Relaxed crystal structures

Mg3Te2Se (Cc), relaxed in HSE06:
{"group": "Cc", "cell": {"a": 7.701, "b": 13.352, "c": 7.689, "beta": 109.33}, "sites": [["Mg", "4a", 0, 0.0736, 0], ["Mg", "4a", 0.0055, 0.2391, 0.5223], ["Mg", "4a", 0.0302, 0.4161, 0.0228], ["Te", "4a", 0.3852, 0.0843, 0.1392], ["Te", "4a", 0.3874, 0.2539, 0.6391], ["Se", "4a", 0.3868, 0.4201, 0.1404]]}

CsLiCdTe2 (I-4m2), relaxed in HSE06:
{"group": "I-4m2", "cell": {"a": 4.67, "c": 15.875}, "sites": [["Cs", "2a", 0, 0, 0], ["Li", "2c", 0, 0.5, 0.25], ["Cd", "2d", 0, 0.5, 0.75], ["Te", "4e", 0, 0, 0.3544]]}

SrAg2SnS4 (I222), relaxed in HSE06:
{"group": "I222", "cell": {"a": 6.902, "b": 7.22, "c": 7.813}, "sites": [["Ag", "4i", 0, 0, 0.2996], ["Sr", "2b", 0.5, 0, 0], ["Sn", "2d", 0, 0.5, 0], ["S", "8k", 0.201, 0.3107, 0.8216]]}

Ag2CdSnS4 (I-4), relaxed in HSE06:
{"group": "I-4", "cell": {"a": 5.899, "c": 11.421}, "sites": [["Ag", "2a", 0, 0, 0], ["Ag", "2c", 0, 0.5, 0.25], ["Cd", "2d", 0, 0.5, 0.75], ["Sn", "2b", 0, 0, 0.5], ["S", "8g", 0.2648, 0.2619, 0.1209]]}

BiIrSe (P213), relaxed in HSE06:
{"group": "P2_13", "cell": {"a": 6.304}, "sites": [["Bi", "4a", 0.3703, 0.3703, 0.3703], ["Ir", "4a", 0.0139, 0.0139, 0.0139], ["Se", "4a", 0.62, 0.62, 0.62]]}

CuCd2AlS4 (I-4), relaxed in HSE06:
{"group": "I-4", "cell": {"a": 5.616, "c": 11.065}, "sites": [["Cu", "2a", 0, 0, 0], ["Cd", "2b", 0, 0, 0.5], ["Cd", "2c", 0, 0.5, 0.25], ["Al", "2d", 0, 0.5, 0.75], ["S", "8g", 0.2135, 0.2572, 0.8726]]}
